Relaxed structures from a DFT study of the aqueous equilibrium [WO(OH)(H2O)4]²⁺ ⇌ [WO(OH)2(H2O)3]⁺ + H⁺

They can include metastable forms and fragments. Learned potentials proposed many of the starting structures.

A dissolved species (9 H, 6 O and 1 W atoms, charge +2, doublet), relaxed in B3LYP-D4 in a continuum of water:
16
pbc="F F F"
W 0.588 -0.401 0.044
O -0.509 -1.911 0.983
O -1.496 0.263 -0.524
O 0.003 0.982 1.652
O 1.129 1.217 -1.135
O 2.059 -0.648 0.864
O 0.642 -1.526 -1.499
H -1.167 -1.704 1.672
H -0.8 -2.704 0.496
H -2.226 0.195 0.115
H -1.614 1.105 -0.998
H 0.727 1.357 2.184
H -0.618 1.708 1.463
H 0.915 2.139 -0.901
H 1.307 1.154 -2.092
H 1.06 -1.226 -2.325

A dissolved species (9 H, 6 O and 1 W atoms, charge +2, doublet), relaxed in B3LYP-D4 in a continuum of water:
16
pbc="F F F"
W 0.112 -0.209 -0.664
O 0.377 0.036 1.564
O -0.182 -2.188 -0.09
O 0.614 1.807 -0.652
O 1.959 -0.657 -0.855
O -0.562 -0.302 -2.224
O -1.9 0.292 0.077
H -0.14 -0.511 2.181
H 0.411 0.931 1.945
H -0.914 -2.469 0.49
H 0.554 -2.824 -0.015
H 0.061 2.488 -0.229
H 1.528 2.134 -0.736
H 2.619 0.011 -1.107
H -2.534 0.641 -0.574
H -2.002 0.821 0.888

A dissolved species with 12 outer waters (33 H, 18 O and 1 W atoms, charge +2, doublet), relaxed in B3LYP-D4 in a continuum of water:
52
pbc="F F F"
W 0.986 -1.403 1.085
O -0.797 -2.344 1.421
O -0.387 -0.157 -0.282
O 0.428 0.184 2.401
O 2.396 -0.111 0.305
O 1.958 -2.189 2.258
O 1.187 -2.547 -0.464
H -1.391 -2.181 2.234
H -1.306 -2.812 0.668
H -1.319 0.041 -0.01
H -0.048 0.648 -0.761
H 0.955 1.022 2.269
H -0.53 0.427 2.577
H 2.426 0.809 0.728
H 2.531 -0.041 -0.698
H 1.801 -2.293 -1.172
O -2.221 -1.897 3.516
H -2.332 -0.919 3.45
H -3.117 -2.267 3.469
O -2.104 0.737 2.872
H -2.351 1.559 3.323
H -2.544 0.745 1.988
O -2.984 -0.447 -3.964
H -3.818 -0.308 -3.488
H -2.704 0.444 -4.224
O 2.606 0.166 -2.265
H 3.482 0.347 -2.638
H 2.215 -0.588 -2.793
O 2.126 2.074 1.669
H 1.806 2.843 1.13
H 2.849 2.395 2.264
O 1.426 -1.861 -3.55
H 0.479 -1.858 -3.258
H 1.402 -1.778 -4.515
O 1.213 3.963 -0.031
H 0.393 4.397 0.25
H 0.935 3.296 -0.704
O -2.978 0.372 0.333
H -3.375 1.074 -0.207
H -3.563 -0.396 0.229
O 0.571 1.891 -1.723
H 1.36 1.402 -2.061
H 0.023 2.08 -2.501
O 4.133 2.831 3.353
H 4.81 3.388 2.937
H 3.822 3.351 4.111
O -1.091 -1.776 -2.462
H -1.768 -1.285 -2.985
H -0.824 -1.167 -1.739
O -2.014 -3.489 -0.543
H -1.773 -2.927 -1.325
H -2.98 -3.444 -0.478

A dissolved species with 12 outer waters (33 H, 18 O and 1 W atoms, charge +2, doublet), relaxed in B3LYP-D4 in a continuum of water:
52
pbc="F F F"
W 0.969 0.205 -0.583
O 0.829 -1.776 0.022
O -1.141 -0.234 -1.281
O -0.301 0.782 1.079
O 0.555 2.056 -1.377
O 2.42 0.564 0.268
O 1.529 -0.309 -2.339
H 0.402 -1.934 0.928
H 0.422 -2.482 -0.582
H -1.672 -0.892 -0.73
H -1.704 0.545 -1.415
H 0.11 1.218 1.897
H -0.907 0.091 1.397
H 0.497 2.865 -0.764
H 0.967 2.335 -2.259
H 1.397 -1.231 -2.688
O -0.048 -6.098 -0.469
H 0.154 -6.169 0.478
H -0.795 -6.702 -0.604
O 0.569 4.137 0.157
H 0.718 4.95 -0.396
H -0.233 4.302 0.676
O 0.797 -0.73 4.162
H 0.837 0.216 3.893
H 0.38 -0.73 5.037
O -0.517 -3.551 -1.315
H -1.35 -3.217 -0.918
H -0.387 -4.474 -0.982
O 2.659 3.077 1.675
H 2.823 2.26 1.166
H 1.99 3.555 1.133
O 0.793 1.862 3.171
H 1.543 2.37 2.752
H 0.237 2.517 3.62
O 1.095 6.242 -1.445
H 1.374 7.045 -0.977
H 0.338 6.523 -1.984
O -0.421 -2.196 2.267
H -0.354 -3.12 2.554
H -0.02 -1.655 3.002
O -5.047 -1.902 0.529
H -5.409 -2.601 1.097
H -5.349 -1.076 0.939
O 1.649 2.819 -3.609
H 2.082 2.062 -4.037
H 0.997 3.131 -4.257
O 1.069 -2.762 -3.401
H 0.607 -2.658 -4.246
H 0.391 -3.104 -2.774
O -2.345 -2.059 0.162
H -3.314 -2 0.347
H -1.883 -2.068 1.024

A dissolved species with 12 outer waters (33 H, 18 O and 1 W atoms, charge +2, doublet), relaxed in B3LYP-D4 in a continuum of water:
52
pbc="F F F"
W 1.333 -2.414 0.389
O -0.581 -3.192 0.571
O -0.002 -0.529 0.083
O 1.151 -1.647 2.374
O 2.776 -0.969 0.04
O 2.285 -3.761 0.829
O 1.214 -2.685 -1.529
H -1.068 -2.897 1.399
H -1.189 -3.072 -0.24
H -0.828 -0.54 0.591
H 0.374 0.393 0.192
H 1.56 -0.746 2.508
H 0.226 -1.677 2.745
H 2.858 -0.288 0.777
H 2.705 -0.496 -0.859
H 0.677 -2.075 -2.077
O -1.418 -2.139 2.833
H -1.73 -2.674 3.578
H -2.071 -1.388 2.721
O -2.028 -2.81 -1.554
H -2.918 -2.473 -1.366
H -1.577 -2.096 -2.057
O -2.91 0.8 -0.135
H -2.192 1.453 -0.134
H -2.625 0.13 -0.777
O -3.121 -0.135 2.441
H -3.038 0.196 1.512
H -2.914 0.63 3
O -0.993 3.838 0.109
H -1.305 3.609 -0.793
H -1.771 3.74 0.679
O -1.28 0.869 -4.696
H -1.485 1.672 -4.179
H -2.126 0.6 -5.087
O 2.508 0.607 2.119
H 1.977 1.311 1.684
H 3.207 1.034 2.673
O -1.564 2.713 -2.444
H -2.468 2.4 -2.273
H -1 1.991 -2.122
O 0.942 1.946 0.333
H 1.513 2.15 -0.424
H 0.231 2.64 0.32
O -0.358 -0.745 -2.683
H -0.732 -0.181 -3.405
H -0.506 -0.291 -1.832
O 2.452 0.135 -2.291
H 2.522 1.102 -2.311
H 1.525 -0.064 -2.541
O 4.495 1.639 3.661
H 5.074 2.268 3.202
H 4.193 2.116 4.45

A dissolved species with 12 outer waters (33 H, 18 O and 1 W atoms, charge +2, doublet), relaxed in B3LYP-D4 in a continuum of water:
52
pbc="F F F"
W 1.67 -0.184 -0.339
O 1.086 -1.888 0.675
O -0.485 -0.314 -0.998
O 0.588 1.09 1.025
O 1.656 1.291 -1.761
O 3.113 0.171 0.523
O 2.252 -1.333 -1.781
H 0.617 -1.782 1.559
H 0.685 -2.633 0.112
H -1.086 -0.876 -0.424
H -0.962 0.555 -1.095
H 1.053 1.56 1.772
H -0.358 0.945 1.297
H 1.182 2.194 -1.563
H 1.447 0.991 -2.707
H 2.262 -2.294 -1.64
O -0.424 -1.94 -3.21
H -0.578 -1.299 -2.479
H -1.289 -2.069 -3.627
O 1.059 0.376 -4.144
H 0.549 -0.448 -3.979
H 0.457 0.952 -4.64
O 0.111 -1.392 3.046
H -0.258 -2.109 3.586
H -0.593 -0.724 2.98
O 1.855 2.296 3.02
H 1.255 2.576 3.728
H 2.258 1.443 3.329
O -1.846 2.008 -0.836
H -2.662 2.171 -1.333
H -2.123 1.77 0.077
O -1.993 0.785 1.641
H -2.402 0.968 2.5
H -2.254 -0.13 1.377
O -2.201 -1.665 0.511
H -2.934 -2.027 -0.052
H -1.843 -2.413 1.012
O -4.197 -2.598 -1.072
H -4.642 -1.88 -1.55
H -3.866 -3.185 -1.771
O 2.727 -0.251 3.43
H 3.041 -0.287 2.507
H 1.849 -0.684 3.394
O 0.481 3.464 -1.219
H -0.405 3.117 -0.971
H 0.917 3.771 -0.385
O 0.178 -3.677 -0.985
H -0.615 -4.166 -0.718
H -0.077 -3.193 -1.802
O 1.975 4.243 0.942
H 2.004 3.605 1.685
H 1.77 5.097 1.351

A dissolved species with 12 outer waters (33 H, 18 O and 1 W atoms, charge +2, doublet), relaxed in B3LYP-D4 in a continuum of water:
52
pbc="F F F"
W 1.942 -0.566 0.692
O 1.166 -2.324 1.478
O 0.023 -0.601 -0.561
O 0.577 0.371 1.984
O 2.242 1.167 -0.408
O 3.316 -0.404 1.704
O 2.591 -1.621 -0.809
H 0.299 -2.234 1.987
H 1.129 -3.117 0.84
H -0.749 -0.059 -0.239
H 0.129 -0.374 -1.524
H -0.139 -0.206 2.373
H 0.279 1.346 1.958
H 1.534 1.904 -0.465
H 2.558 1.012 -1.352
H 2.829 -1.156 -1.635
O -1.365 -3 -0.899
H -1.717 -3.03 -1.802
H -0.86 -2.155 -0.845
O -2.209 0.685 0.18
H -2.077 1.221 0.977
H -2.687 -0.128 0.473
O -1.568 2.053 -2.127
H -2.001 1.581 -1.379
H -2.252 2.599 -2.543
O 2.791 0.414 -2.841
H 3.314 0.896 -3.499
H 1.858 0.396 -3.165
O 0.52 3.062 -0.669
H -0.225 2.798 -1.261
H 0.946 3.864 -1.064
O -1.405 -2.338 5.322
H -1.711 -3.252 5.433
H -2.07 -1.802 5.783
O -0.999 -1.608 2.732
H -1.192 -1.884 3.662
H -1.824 -1.722 2.201
O 0.109 0.175 -3.147
H -0.544 0.898 -2.975
H -0.312 -0.424 -3.783
O -3.056 -1.805 0.935
H -2.618 -2.367 0.251
H -3.939 -2.178 1.077
O 1.186 -4.069 -0.425
H 1.735 -3.411 -0.902
H 0.271 -3.9 -0.742
O 1.8 5.244 -1.664
H 2.226 5.083 -2.521
H 1.231 6.016 -1.816
O -0.094 2.853 1.931
H -1.029 3.032 2.117
H 0.042 3.069 0.973

A dissolved species with 12 outer waters (33 H, 18 O and 1 W atoms, charge +2, doublet), relaxed in B3LYP-D4 in a continuum of water:
52
pbc="F F F"
W 1.016 -0.934 0.601
O -0.738 -1.427 1.537
O -0.365 0.488 -0.594
O 1.091 0.767 1.837
O 2.426 -0.01 -0.61
O 2.059 -1.902 1.555
O 0.611 -2.109 -0.899
H -0.832 -1.285 2.54
H -1.668 -1.491 1.094
H -1.238 0.806 -0.229
H 0.071 1.265 -0.976
H 1.862 1.42 1.795
H 0.261 1.248 2.13
H 2.417 0.996 -0.717
H 2.526 -0.427 -1.535
H -0.324 -2.342 -1.116
O -1.107 2.051 2.585
H -0.961 3.009 2.634
H -1.453 1.787 3.474
O 1.529 0.666 -4.63
H 1.636 0.458 -5.572
H 0.6 0.932 -4.537
O 2.383 -1.286 -2.842
H 1.623 -1.753 -2.426
H 2.001 -0.675 -3.513
O 3.127 2.395 1.664
H 3.027 3.223 2.159
H 3.072 2.646 0.715
O 3.323 2.498 -3.543
H 2.685 1.903 -4.001
H 3.299 3.331 -4.038
O -1.957 -2.705 -1.728
H -2.094 -2.408 -2.64
H -2.127 -3.681 -1.732
O 2.472 2.576 -1.008
H 2.804 2.632 -1.948
H 1.609 3.019 -1.008
O -2.358 -5.397 -1.573
H -3.226 -5.699 -1.884
H -1.72 -5.91 -2.094
O -3.024 -1.479 0.447
H -2.781 -1.852 -0.436
H -3.109 -0.509 0.331
O -0.879 -1.192 4.097
H -1.352 -0.404 4.452
H -1.318 -1.961 4.492
O -2.666 1.28 0.491
H -3.13 2.024 0.078
H -2.24 1.636 1.311
O -2.079 1.13 4.963
H -1.735 1.504 5.791
H -3.046 1.146 5.055
